Relaxed surfaces of PtTe5 (P-3m1)

Miller indices refer to the conventional cell with roughly a = 4.1 Å, c = 11.7 Å. A slab's termination, or an adsorbate's site, needn't be the most stable one. Unless it was free, the lattice is the bulk crystal's, which may come from another functional.

A (0001) slab (1 Pt and 5 Te atoms), relaxed in r2SCAN with the first 2 atoms held:
6
Lattice="4.0999 0 0 -2.0499 3.5506 0 0 0 23.9129" pbc="T T F"
Te 0 2.367 10.864
Te 2.05 1.184 14.099
Te 2.05 1.184 7.137
Te 0 0 8.989
Pt 0 0 15.43
Te 0 2.367 16.773

A (0001) slab (2 Pt and 10 Te atoms), relaxed in r2SCAN:
12
Lattice="4.0999 0 0 0 7.1012 0 0 0 27.1476" pbc="T T F"
Te 0 0.126 8.305
Te 2.05 5.153 9.024
Te 0 2.762 9.586
Te 2.05 1.221 12.213
Te 0 4.699 12.279
Pt 0 0.021 13.545
Pt 2.05 3.53 13.603
Te 0 2.33 14.935
Te 2.05 5.952 14.869
Te 2.05 0.788 17.562
Te 0 5.499 18.124
Te 2.05 3.425 18.842

A (0001) slab (2 Pt and 10 Te atoms), relaxed in r2SCAN:
12
Lattice="4.0999 0 0 0 7.1012 0 0 0 27.1476" pbc="T T F"
Te 0 0.066 8.302
Te 2.05 5.061 8.974
Te 0 2.704 9.552
Te 2.05 1.207 12.217
Te 0 4.709 12.271
Pt 0 0.016 13.558
Pt 2.05 3.534 13.59
Te 0 2.344 14.93
Te 2.05 5.943 14.877
Te 2.05 0.847 17.596
Te 0 5.591 18.173
Te 2.05 3.485 18.846
